Relaxed structures from a DFT study of the reaction GaCl(g) → GaCl* (adsorption of a growth species) on clean Si(001)-2×1, with its top layer of Ge

They can include metastable forms and reference structures, such as a clean host or a free molecule. Learned potentials proposed many of the starting structures, and made any amorphous part.

A slab (ClGaGe16H32Si96), relaxed in r2SCAN+rVV10 with the first 64 atoms held:
146
Lattice="15.3748 0 0 0 15.3748 0 0 0 25" pbc="T T F"
H 1.922 0.789 6
H 5.766 0.789 6
H 9.609 0.789 6
H 13.453 0.789 6
H 1.922 3.055 6
H 5.766 3.055 6
H 9.609 3.055 6
H 13.453 3.055 6
H 1.922 4.633 6
H 5.766 4.633 6
H 9.609 4.633 6
H 13.453 4.633 6
H 1.922 6.899 6
H 5.766 6.899 6
H 9.609 6.899 6
H 13.453 6.899 6
H 1.922 8.476 6
H 5.766 8.476 6
H 9.609 8.476 6
H 13.453 8.476 6
H 1.922 10.742 6
H 5.766 10.742 6
H 9.609 10.742 6
H 13.453 10.742 6
H 1.922 12.32 6
H 5.766 12.32 6
H 9.609 12.32 6
H 13.453 12.32 6
H 1.922 14.586 6
H 5.766 14.586 6
H 9.609 14.586 6
H 13.453 14.586 6
Si 1.922 1.922 6.968
Si 5.766 1.922 6.968
Si 9.609 1.922 6.968
Si 13.453 1.922 6.968
Si 1.922 5.766 6.968
Si 5.766 5.766 6.968
Si 9.609 5.766 6.968
Si 13.453 5.766 6.968
Si 1.922 9.609 6.968
Si 5.766 9.609 6.968
Si 9.609 9.609 6.968
Si 13.453 9.609 6.968
Si 1.922 13.453 6.968
Si 5.766 13.453 6.968
Si 9.609 13.453 6.968
Si 13.453 13.453 6.968
Si 0 1.922 8.327
Si 3.844 1.922 8.327
Si 7.687 1.922 8.327
Si 11.531 1.922 8.327
Si 0 5.766 8.327
Si 3.844 5.766 8.327
Si 7.687 5.766 8.327
Si 11.531 5.766 8.327
Si 0 9.609 8.327
Si 3.844 9.609 8.327
Si 7.687 9.609 8.327
Si 11.531 9.609 8.327
Si 0 13.453 8.327
Si 3.844 13.453 8.327
Si 7.687 13.453 8.327
Si 11.531 13.453 8.327
Si 11.54 0.002 9.677
Si 15.347 0.003 9.679
Si 3.9 3.844 9.684
Si 7.679 3.844 9.692
Si 11.587 3.843 9.685
Si 15.37 3.844 9.681
Si 3.855 7.691 9.694
Si 7.621 7.689 9.691
Si 11.54 7.685 9.677
Si 15.347 7.684 9.678
Si 3.887 11.532 9.69
Si 7.649 11.529 9.678
Si 11.579 11.532 9.677
Si 15.37 11.531 9.676
Si 3.86 15.373 9.692
Si 7.625 15.372 9.691
Si 9.612 11.525 10.933
Si 9.58 0.003 10.96
Si 1.951 3.847 10.961
Si 9.643 3.835 10.974
Si 1.908 7.705 10.989
Si 9.577 7.674 10.958
Si 1.941 11.534 10.973
Si 1.912 15.367 10.985
Si 13.439 0.029 11.077
Si 5.793 3.847 11.127
Si 13.485 3.841 11.112
Si 13.439 7.658 11.077
Si 5.779 11.532 11.137
Si 13.48 11.532 11.095
Si 5.737 15.362 11.148
Si 5.733 7.706 11.152
Si 1.935 1.931 12.3
Si 9.622 1.909 12.318
Si 1.925 5.765 12.301
Si 9.609 5.763 12.313
Si 1.897 9.63 12.326
Si 9.588 9.613 12.269
Si 1.908 13.444 12.32
Si 9.589 13.433 12.27
Si 13.497 9.575 12.439
Si 13.499 13.489 12.441
Si 5.765 1.924 12.527
Si 13.474 1.923 12.506
Si 5.75 5.77 12.53
Si 13.469 5.759 12.502
Si 5.725 9.638 12.571
Si 5.734 13.43 12.564
Si 11.497 9.619 13.659
Si 11.494 13.38 13.654
Si 0.087 1.8 13.788
Si 7.767 1.793 13.801
Si 11.486 2.029 13.795
Si 3.773 2.062 13.804
Si 3.754 5.649 13.814
Si 11.483 5.602 13.788
Si 0.076 5.899 13.791
Si 7.754 5.887 13.801
Si 0.056 9.522 13.764
Si 7.775 9.487 13.811
Si 0.07 13.583 13.758
Si 7.778 13.588 13.817
Si 3.706 9.79 13.866
Si 3.721 13.29 13.857
Ge 2.887 0.007 14.573
Ge 8.634 3.841 14.608
Ge 0.933 3.851 14.606
Ge 10.604 7.632 14.599
Ge 2.864 7.704 14.601
Ge 10.641 15.361 14.642
Ge 8.624 11.539 14.692
Ge 0.421 11.545 14.975
Ge 11.181 11.485 15.117
Ge 0.521 0 15.375
Ge 8.24 0.006 15.427
Ge 3.313 3.85 15.422
Ge 11.021 3.821 15.4
Ge 0.48 7.716 15.369
Ge 8.227 7.681 15.411
Ge 3.1 11.552 15.532
Ga 13.545 12.018 16.108
Cl 13.118 13.973 17.036

A slab (ClGaGe16H32Si96), relaxed in r2SCAN+rVV10 with the first 64 atoms held:
146
Lattice="15.3748 0 0 0 15.3748 0 0 0 25" pbc="T T F"
H 1.922 0.789 6
H 5.766 0.789 6
H 9.609 0.789 6
H 13.453 0.789 6
H 1.922 3.055 6
H 5.766 3.055 6
H 9.609 3.055 6
H 13.453 3.055 6
H 1.922 4.633 6
H 5.766 4.633 6
H 9.609 4.633 6
H 13.453 4.633 6
H 1.922 6.899 6
H 5.766 6.899 6
H 9.609 6.899 6
H 13.453 6.899 6
H 1.922 8.476 6
H 5.766 8.476 6
H 9.609 8.476 6
H 13.453 8.476 6
H 1.922 10.742 6
H 5.766 10.742 6
H 9.609 10.742 6
H 13.453 10.742 6
H 1.922 12.32 6
H 5.766 12.32 6
H 9.609 12.32 6
H 13.453 12.32 6
H 1.922 14.586 6
H 5.766 14.586 6
H 9.609 14.586 6
H 13.453 14.586 6
Si 1.922 1.922 6.968
Si 5.766 1.922 6.968
Si 9.609 1.922 6.968
Si 13.453 1.922 6.968
Si 1.922 5.766 6.968
Si 5.766 5.766 6.968
Si 9.609 5.766 6.968
Si 13.453 5.766 6.968
Si 1.922 9.609 6.968
Si 5.766 9.609 6.968
Si 9.609 9.609 6.968
Si 13.453 9.609 6.968
Si 1.922 13.453 6.968
Si 5.766 13.453 6.968
Si 9.609 13.453 6.968
Si 13.453 13.453 6.968
Si 0 1.922 8.327
Si 3.844 1.922 8.327
Si 7.687 1.922 8.327
Si 11.531 1.922 8.327
Si 0 5.766 8.327
Si 3.844 5.766 8.327
Si 7.687 5.766 8.327
Si 11.531 5.766 8.327
Si 0 9.609 8.327
Si 3.844 9.609 8.327
Si 7.687 9.609 8.327
Si 11.531 9.609 8.327
Si 0 13.453 8.327
Si 3.844 13.453 8.327
Si 7.687 13.453 8.327
Si 11.531 13.453 8.327
Si 3.861 0.003 9.687
Si 7.641 0.001 9.686
Si 11.544 0 9.684
Si 15.331 0.003 9.691
Si 3.885 3.842 9.682
Si 7.674 3.84 9.677
Si 11.573 3.842 9.682
Si 15.34 3.834 9.667
Si 3.857 7.688 9.684
Si 7.641 7.693 9.68
Si 11.54 7.691 9.679
Si 15.317 7.694 9.678
Si 0.005 11.529 9.696
Si 3.895 11.529 9.693
Si 7.673 11.529 9.691
Si 11.591 11.531 9.685
Si 1.915 3.833 10.937
Si 1.91 0.003 10.98
Si 9.589 0.006 10.969
Si 9.625 3.849 10.965
Si 1.889 7.714 10.952
Si 9.588 7.696 10.963
Si 1.961 11.51 11.002
Si 9.64 11.536 10.961
Si 5.79 3.839 11.106
Si 13.468 3.839 11.113
Si 5.75 7.703 11.11
Si 13.421 7.697 11.11
Si 5.788 11.518 11.135
Si 13.49 11.528 11.121
Si 5.744 15.368 11.123
Si 13.429 15.368 11.119
Si 1.844 5.762 12.222
Si 1.932 1.943 12.316
Si 9.61 1.931 12.305
Si 9.593 5.775 12.296
Si 9.626 9.618 12.3
Si 1.932 13.455 12.317
Si 9.616 13.457 12.302
Si 1.971 9.586 12.36
Si 5.796 1.923 12.514
Si 13.438 1.915 12.51
Si 5.788 5.769 12.473
Si 13.422 5.769 12.49
Si 13.479 9.609 12.521
Si 5.776 13.447 12.522
Si 13.462 13.449 12.52
Si 5.76 9.599 12.55
Si 3.716 5.732 13.578
Si 0.06 1.763 13.787
Si 7.775 1.8 13.808
Si 3.805 1.966 13.8
Si 11.452 2.06 13.802
Si 11.442 5.642 13.783
Si 7.756 5.911 13.795
Si 0.031 5.96 13.756
Si 0.095 9.454 13.813
Si 7.778 9.483 13.789
Si 11.48 9.747 13.789
Si 3.788 13.289 13.811
Si 11.465 13.327 13.796
Si 0.083 13.56 13.805
Si 7.772 13.582 13.798
Si 3.783 9.647 13.88
Ge 0.772 3.876 14.534
Ge 10.598 0.002 14.604
Ge 8.601 3.865 14.628
Ge 10.605 7.702 14.587
Ge 0.958 11.504 14.613
Ge 8.634 11.529 14.603
Ge 2.901 15.312 14.646
Ge 3.072 7.598 14.97
Ge 3.177 3.903 15.091
Ge 8.218 0 15.414
Ge 11 3.86 15.418
Ge 0.53 7.658 15.439
Ge 8.23 7.696 15.407
Ge 3.331 11.501 15.417
Ge 11.017 11.533 15.407
Ge 0.512 15.36 15.425
Ga 4.061 5.831 16.448
Cl 6.104 5.307 17.058

A slab (ClGaGe16H32Si96), relaxed in r2SCAN+rVV10 with the first 64 atoms held:
146
Lattice="15.3748 0 0 0 15.3748 0 0 0 25" pbc="T T F"
H 1.922 0.789 6
H 5.766 0.789 6
H 9.609 0.789 6
H 13.453 0.789 6
H 1.922 3.055 6
H 5.766 3.055 6
H 9.609 3.055 6
H 13.453 3.055 6
H 1.922 4.633 6
H 5.766 4.633 6
H 9.609 4.633 6
H 13.453 4.633 6
H 1.922 6.899 6
H 5.766 6.899 6
H 9.609 6.899 6
H 13.453 6.899 6
H 1.922 8.476 6
H 5.766 8.476 6
H 9.609 8.476 6
H 13.453 8.476 6
H 1.922 10.742 6
H 5.766 10.742 6
H 9.609 10.742 6
H 13.453 10.742 6
H 1.922 12.32 6
H 5.766 12.32 6
H 9.609 12.32 6
H 13.453 12.32 6
H 1.922 14.586 6
H 5.766 14.586 6
H 9.609 14.586 6
H 13.453 14.586 6
Si 1.922 1.922 6.968
Si 5.766 1.922 6.968
Si 9.609 1.922 6.968
Si 13.453 1.922 6.968
Si 1.922 5.766 6.968
Si 5.766 5.766 6.968
Si 9.609 5.766 6.968
Si 13.453 5.766 6.968
Si 1.922 9.609 6.968
Si 5.766 9.609 6.968
Si 9.609 9.609 6.968
Si 13.453 9.609 6.968
Si 1.922 13.453 6.968
Si 5.766 13.453 6.968
Si 9.609 13.453 6.968
Si 13.453 13.453 6.968
Si 0 1.922 8.327
Si 3.844 1.922 8.327
Si 7.687 1.922 8.327
Si 11.531 1.922 8.327
Si 0 5.766 8.327
Si 3.844 5.766 8.327
Si 7.687 5.766 8.327
Si 11.531 5.766 8.327
Si 0 9.609 8.327
Si 3.844 9.609 8.327
Si 7.687 9.609 8.327
Si 11.531 9.609 8.327
Si 0 13.453 8.327
Si 3.844 13.453 8.327
Si 7.687 13.453 8.327
Si 11.531 13.453 8.327
Si 3.871 0.003 9.679
Si 7.678 0.002 9.677
Si 3.849 3.844 9.68
Si 7.632 3.844 9.685
Si 11.54 3.844 9.692
Si 15.319 3.845 9.684
Si 3.872 7.684 9.678
Si 7.679 7.685 9.677
Si 11.597 7.689 9.692
Si 15.362 7.691 9.694
Si 3.849 11.531 9.676
Si 7.639 11.532 9.677
Si 11.569 11.529 9.678
Si 15.331 11.532 9.69
Si 11.594 15.372 9.691
Si 15.359 15.373 9.692
Si 9.606 11.525 10.932
Si 9.638 0.004 10.96
Si 1.893 3.847 10.961
Si 9.576 3.836 10.974
Si 1.936 7.705 10.989
Si 9.642 7.675 10.958
Si 1.903 11.533 10.973
Si 1.932 15.367 10.985
Si 5.78 0.029 11.077
Si 5.733 3.841 11.112
Si 13.426 3.846 11.128
Si 5.78 7.658 11.077
Si 5.738 11.531 11.095
Si 13.44 11.531 11.138
Si 13.481 15.362 11.149
Si 13.486 7.705 11.152
Si 1.909 1.931 12.3
Si 9.598 1.91 12.318
Si 1.919 5.766 12.3
Si 9.609 5.764 12.313
Si 1.948 9.629 12.325
Si 9.63 9.615 12.269
Si 1.935 13.443 12.32
Si 9.628 13.433 12.269
Si 5.722 9.575 12.438
Si 5.719 13.488 12.441
Si 5.746 1.924 12.504
Si 13.455 1.924 12.527
Si 5.75 5.759 12.502
Si 13.469 5.769 12.532
Si 13.495 9.637 12.571
Si 13.483 13.429 12.566
Si 7.722 9.618 13.659
Si 7.723 13.377 13.656
Si 3.758 1.803 13.787
Si 11.452 1.796 13.801
Si 7.733 2.028 13.793
Si 0.072 2.059 13.806
Si 0.09 5.647 13.814
Si 7.736 5.6 13.789
Si 3.767 5.901 13.79
Si 11.464 5.89 13.801
Si 3.788 9.521 13.763
Si 11.444 9.49 13.811
Si 3.774 13.583 13.758
Si 11.438 13.588 13.816
Si 0.139 9.788 13.866
Si 0.123 13.288 13.858
Ge 0.959 0.005 14.573
Ge 10.585 3.844 14.609
Ge 2.912 3.852 14.606
Ge 8.613 7.631 14.6
Ge 0.983 7.702 14.601
Ge 8.576 15.36 14.639
Ge 10.595 11.539 14.695
Ge 3.424 11.543 14.974
Ge 8.037 11.483 15.118
Ge 3.326 0.002 15.373
Ge 10.976 0.007 15.424
Ge 0.531 3.849 15.422
Ge 8.198 3.819 15.401
Ge 3.366 7.716 15.371
Ge 10.99 7.683 15.412
Ge 0.743 11.549 15.533
Ga 5.672 12.012 16.111
Cl 6.086 13.957 17.061

A slab (ClGaGe16H32Si96), relaxed in r2SCAN+rVV10 with the first 64 atoms held:
146
Lattice="15.3748 0 0 0 15.3748 0 0 0 25" pbc="T T F"
H 1.922 0.789 6
H 5.766 0.789 6
H 9.609 0.789 6
H 13.453 0.789 6
H 1.922 3.055 6
H 5.766 3.055 6
H 9.609 3.055 6
H 13.453 3.055 6
H 1.922 4.633 6
H 5.766 4.633 6
H 9.609 4.633 6
H 13.453 4.633 6
H 1.922 6.899 6
H 5.766 6.899 6
H 9.609 6.899 6
H 13.453 6.899 6
H 1.922 8.476 6
H 5.766 8.476 6
H 9.609 8.476 6
H 13.453 8.476 6
H 1.922 10.742 6
H 5.766 10.742 6
H 9.609 10.742 6
H 13.453 10.742 6
H 1.922 12.32 6
H 5.766 12.32 6
H 9.609 12.32 6
H 13.453 12.32 6
H 1.922 14.586 6
H 5.766 14.586 6
H 9.609 14.586 6
H 13.453 14.586 6
Si 1.922 1.922 6.968
Si 5.766 1.922 6.968
Si 9.609 1.922 6.968
Si 13.453 1.922 6.968
Si 1.922 5.766 6.968
Si 5.766 5.766 6.968
Si 9.609 5.766 6.968
Si 13.453 5.766 6.968
Si 1.922 9.609 6.968
Si 5.766 9.609 6.968
Si 9.609 9.609 6.968
Si 13.453 9.609 6.968
Si 1.922 13.453 6.968
Si 5.766 13.453 6.968
Si 9.609 13.453 6.968
Si 13.453 13.453 6.968
Si 0 1.922 8.327
Si 3.844 1.922 8.327
Si 7.687 1.922 8.327
Si 11.531 1.922 8.327
Si 0 5.766 8.327
Si 3.844 5.766 8.327
Si 7.687 5.766 8.327
Si 11.531 5.766 8.327
Si 0 9.609 8.327
Si 3.844 9.609 8.327
Si 7.687 9.609 8.327
Si 11.531 9.609 8.327
Si 0 13.453 8.327
Si 3.844 13.453 8.327
Si 7.687 13.453 8.327
Si 11.531 13.453 8.327
Si 3.856 0.001 9.684
Si 7.637 0 9.685
Si 11.544 0 9.685
Si 15.326 0.001 9.687
Si 3.887 3.843 9.682
Si 7.675 3.842 9.679
Si 11.58 3.842 9.684
Si 15.352 3.84 9.677
Si 3.856 7.687 9.683
Si 7.641 7.69 9.681
Si 11.55 7.69 9.68
Si 15.328 7.687 9.687
Si 3.89 11.531 9.688
Si 7.672 11.53 9.687
Si 11.583 11.531 9.687
Si 15.364 11.532 9.687
Si 1.902 0 10.971
Si 9.586 0.002 10.967
Si 1.93 3.839 10.954
Si 9.63 3.844 10.962
Si 1.902 7.691 10.972
Si 9.593 7.696 10.956
Si 1.943 11.524 10.976
Si 9.632 11.531 10.965
Si 5.789 3.839 11.107
Si 13.474 3.844 11.12
Si 5.746 7.702 11.11
Si 13.429 7.693 11.119
Si 5.787 11.527 11.124
Si 13.48 11.529 11.123
Si 5.741 15.37 11.118
Si 13.428 15.371 11.121
Si 1.924 1.93 12.304
Si 9.609 1.926 12.305
Si 1.904 5.749 12.284
Si 9.616 5.774 12.283
Si 1.942 9.608 12.318
Si 9.61 9.609 12.304
Si 1.924 13.453 12.307
Si 9.61 13.454 12.302
Si 5.777 1.921 12.508
Si 13.446 1.92 12.515
Si 5.772 5.769 12.481
Si 13.449 5.769 12.51
Si 5.753 9.61 12.529
Si 13.466 9.609 12.523
Si 5.764 13.45 12.517
Si 13.458 13.451 12.52
Si 3.752 5.69 13.721
Si 0.07 1.779 13.792
Si 7.76 1.786 13.798
Si 3.784 2.023 13.784
Si 11.454 2.054 13.802
Si 11.451 5.641 13.788
Si 0.066 5.938 13.789
Si 7.765 5.894 13.762
Si 0.088 9.467 13.803
Si 7.755 9.475 13.792
Si 3.758 9.709 13.809
Si 11.461 9.738 13.795
Si 3.774 13.309 13.802
Si 11.46 13.324 13.794
Si 0.079 13.571 13.802
Si 7.761 13.574 13.793
Ge 8.603 3.845 14.606
Ge 0.851 3.862 14.584
Ge 10.591 7.689 14.606
Ge 0.955 11.519 14.608
Ge 8.622 11.522 14.605
Ge 2.908 15.355 14.616
Ge 10.595 15.373 14.606
Ge 3.034 7.68 14.865
Ge 3.256 3.851 15.3
Ge 10.992 3.854 15.41
Ge 0.534 7.688 15.439
Ge 8.196 7.672 15.394
Ge 3.331 11.516 15.413
Ge 11.004 11.531 15.408
Ge 0.524 15.37 15.415
Ge 8.212 15.366 15.409
Ga 5.366 5.323 16.182
Cl 4.095 7.427 16.937

A slab (ClGaGe16H32Si96), relaxed in r2SCAN+rVV10 with the first 64 atoms held:
146
Lattice="15.3748 0 0 0 15.3748 0 0 0 25" pbc="T T F"
H 1.922 0.789 6
H 5.766 0.789 6
H 9.609 0.789 6
H 13.453 0.789 6
H 1.922 3.055 6
H 5.766 3.055 6
H 9.609 3.055 6
H 13.453 3.055 6
H 1.922 4.633 6
H 5.766 4.633 6
H 9.609 4.633 6
H 13.453 4.633 6
H 1.922 6.899 6
H 5.766 6.899 6
H 9.609 6.899 6
H 13.453 6.899 6
H 1.922 8.476 6
H 5.766 8.476 6
H 9.609 8.476 6
H 13.453 8.476 6
H 1.922 10.742 6
H 5.766 10.742 6
H 9.609 10.742 6
H 13.453 10.742 6
H 1.922 12.32 6
H 5.766 12.32 6
H 9.609 12.32 6
H 13.453 12.32 6
H 1.922 14.586 6
H 5.766 14.586 6
H 9.609 14.586 6
H 13.453 14.586 6
Si 1.922 1.922 6.968
Si 5.766 1.922 6.968
Si 9.609 1.922 6.968
Si 13.453 1.922 6.968
Si 1.922 5.766 6.968
Si 5.766 5.766 6.968
Si 9.609 5.766 6.968
Si 13.453 5.766 6.968
Si 1.922 9.609 6.968
Si 5.766 9.609 6.968
Si 9.609 9.609 6.968
Si 13.453 9.609 6.968
Si 1.922 13.453 6.968
Si 5.766 13.453 6.968
Si 9.609 13.453 6.968
Si 13.453 13.453 6.968
Si 0 1.922 8.327
Si 3.844 1.922 8.327
Si 7.687 1.922 8.327
Si 11.531 1.922 8.327
Si 0 5.766 8.327
Si 3.844 5.766 8.327
Si 7.687 5.766 8.327
Si 11.531 5.766 8.327
Si 0 9.609 8.327
Si 3.844 9.609 8.327
Si 7.687 9.609 8.327
Si 11.531 9.609 8.327
Si 0 13.453 8.327
Si 3.844 13.453 8.327
Si 7.687 13.453 8.327
Si 11.531 13.453 8.327
Si 3.853 0.002 9.677
Si 7.659 0.003 9.678
Si 3.899 3.844 9.685
Si 7.682 3.844 9.681
Si 11.587 3.843 9.684
Si 15.366 3.843 9.692
Si 3.853 7.685 9.676
Si 7.66 7.684 9.679
Si 11.547 7.689 9.692
Si 15.312 7.69 9.691
Si 3.892 11.53 9.677
Si 7.682 11.531 9.676
Si 11.575 11.53 9.69
Si 15.337 11.533 9.678
Si 11.544 15.371 9.694
Si 15.308 15.373 9.691
Si 1.925 11.538 10.932
Si 1.89 0.013 10.958
Si 9.638 3.84 10.961
Si 1.955 3.852 10.975
Si 1.893 7.684 10.96
Si 9.599 7.695 10.985
Si 9.628 11.529 10.973
Si 9.595 15.357 10.989
Si 5.751 0.029 11.077
Si 5.798 3.847 11.112
Si 13.48 3.841 11.127
Si 5.751 7.659 11.077
Si 13.425 7.7 11.149
Si 5.793 11.531 11.095
Si 13.466 11.531 11.137
Si 13.42 15.357 11.152
Si 1.922 1.923 12.313
Si 9.613 1.922 12.299
Si 1.934 5.778 12.319
Si 9.623 5.756 12.3
Si 1.902 9.63 12.268
Si 9.597 9.619 12.32
Si 1.9 13.448 12.269
Si 9.583 13.433 12.326
Si 5.812 9.574 12.441
Si 5.809 13.487 12.438
Si 5.781 1.928 12.503
Si 13.438 1.918 12.532
Si 5.786 5.764 12.505
Si 13.452 5.763 12.527
Si 13.423 9.632 12.565
Si 13.411 13.425 12.571
Si 3.807 9.685 13.654
Si 3.809 13.445 13.658
Si 0.068 1.797 13.802
Si 7.764 1.786 13.79
Si 11.441 2.04 13.813
Si 3.795 2.087 13.79
Si 11.46 5.627 13.805
Si 3.799 5.661 13.795
Si 0.079 5.891 13.802
Si 7.774 5.885 13.788
Si 0.093 9.472 13.817
Si 7.757 9.478 13.758
Si 7.742 13.54 13.764
Si 0.088 13.572 13.811
Si 11.409 9.774 13.857
Si 11.393 13.274 13.866
Ge 2.918 0.057 14.601
Ge 0.946 3.843 14.61
Ge 8.621 3.835 14.605
Ge 2.954 7.704 14.641
Ge 10.576 7.682 14.573
Ge 10.549 15.36 14.601
Ge 0.936 11.522 14.694
Ge 8.105 11.517 14.975
Ge 3.492 11.58 15.116
Ge 0.541 0.003 15.413
Ge 11.001 3.838 15.422
Ge 3.333 3.869 15.4
Ge 0.553 7.68 15.427
Ge 8.21 7.686 15.374
Ge 8.166 15.345 15.37
Ge 10.788 11.513 15.532
Ga 5.854 11.044 16.104
Cl 5.428 9.089 17.033

A slab (ClGaGe16H32Si96), relaxed in r2SCAN+rVV10 with the first 64 atoms held:
146
Lattice="15.3748 0 0 0 15.3748 0 0 0 25" pbc="T T F"
H 1.922 0.789 6
H 5.766 0.789 6
H 9.609 0.789 6
H 13.453 0.789 6
H 1.922 3.055 6
H 5.766 3.055 6
H 9.609 3.055 6
H 13.453 3.055 6
H 1.922 4.633 6
H 5.766 4.633 6
H 9.609 4.633 6
H 13.453 4.633 6
H 1.922 6.899 6
H 5.766 6.899 6
H 9.609 6.899 6
H 13.453 6.899 6
H 1.922 8.476 6
H 5.766 8.476 6
H 9.609 8.476 6
H 13.453 8.476 6
H 1.922 10.742 6
H 5.766 10.742 6
H 9.609 10.742 6
H 13.453 10.742 6
H 1.922 12.32 6
H 5.766 12.32 6
H 9.609 12.32 6
H 13.453 12.32 6
H 1.922 14.586 6
H 5.766 14.586 6
H 9.609 14.586 6
H 13.453 14.586 6
Si 1.922 1.922 6.968
Si 5.766 1.922 6.968
Si 9.609 1.922 6.968
Si 13.453 1.922 6.968
Si 1.922 5.766 6.968
Si 5.766 5.766 6.968
Si 9.609 5.766 6.968
Si 13.453 5.766 6.968
Si 1.922 9.609 6.968
Si 5.766 9.609 6.968
Si 9.609 9.609 6.968
Si 13.453 9.609 6.968
Si 1.922 13.453 6.968
Si 5.766 13.453 6.968
Si 9.609 13.453 6.968
Si 13.453 13.453 6.968
Si 0 1.922 8.327
Si 3.844 1.922 8.327
Si 7.687 1.922 8.327
Si 11.531 1.922 8.327
Si 0 5.766 8.327
Si 3.844 5.766 8.327
Si 7.687 5.766 8.327
Si 11.531 5.766 8.327
Si 0 9.609 8.327
Si 3.844 9.609 8.327
Si 7.687 9.609 8.327
Si 11.531 9.609 8.327
Si 0 13.453 8.327
Si 3.844 13.453 8.327
Si 7.687 13.453 8.327
Si 11.531 13.453 8.327
Si 3.894 0 9.685
Si 7.67 0 9.692
Si 11.583 0 9.683
Si 15.367 0 9.68
Si 3.86 3.846 9.693
Si 7.624 3.847 9.694
Si 11.539 3.841 9.676
Si 15.349 3.84 9.677
Si 3.893 7.687 9.687
Si 7.653 7.687 9.684
Si 11.581 7.687 9.674
Si 15.373 7.687 9.675
Si 3.861 11.529 9.692
Si 7.624 11.528 9.695
Si 11.539 11.533 9.677
Si 15.348 11.535 9.677
Si 9.62 7.687 10.939
Si 1.945 0 10.964
Si 9.636 -0.001 10.967
Si 9.58 3.84 10.965
Si 1.912 3.855 10.984
Si 1.948 7.688 10.967
Si 1.912 11.52 10.983
Si 9.58 11.534 10.965
Si 5.784 0 11.132
Si 13.481 0 11.109
Si 13.438 3.814 11.072
Si 5.779 7.688 11.143
Si 13.48 7.688 11.088
Si 13.438 11.561 11.072
Si 5.736 3.863 11.155
Si 5.735 11.513 11.155
Si 1.923 1.919 12.301
Si 9.606 1.923 12.309
Si 1.911 5.78 12.313
Si 9.597 5.78 12.284
Si 1.91 9.596 12.313
Si 9.596 9.593 12.283
Si 1.923 13.455 12.3
Si 9.606 13.45 12.309
Si 13.502 5.731 12.43
Si 13.501 9.644 12.429
Si 5.745 1.925 12.533
Si 13.466 1.918 12.499
Si 5.746 13.45 12.534
Si 13.466 13.458 12.5
Si 5.732 5.794 12.579
Si 5.73 9.582 12.578
Si 0.069 5.669 13.739
Si 11.515 5.811 13.672
Si 11.514 9.568 13.67
Si 0.068 9.705 13.738
Si 3.749 1.8 13.816
Si 11.476 1.785 13.781
Si 7.752 2.045 13.798
Si 0.073 2.05 13.789
Si 7.785 5.654 13.826
Si 7.783 9.718 13.826
Si 0.073 13.324 13.788
Si 7.753 13.327 13.798
Si 3.749 13.576 13.816
Si 11.476 13.595 13.783
Si 3.708 5.941 13.868
Si 3.707 9.435 13.868
Ge 0.925 0 14.607
Ge 8.624 -0.001 14.608
Ge 10.61 3.821 14.604
Ge 2.86 3.857 14.601
Ge 2.859 11.52 14.601
Ge 10.61 11.559 14.603
Ge 8.666 7.687 14.732
Ge 0.404 7.688 14.964
Ge 11.257 7.691 15.143
Ge 3.303 0.001 15.425
Ge 11.013 0.003 15.398
Ge 8.232 3.837 15.413
Ge 0.475 3.874 15.36
Ge 0.473 11.5 15.36
Ge 8.232 11.536 15.413
Ge 3.082 7.688 15.537
Ga 13.631 7.664 16.342
Cl 13.427 7.555 18.486
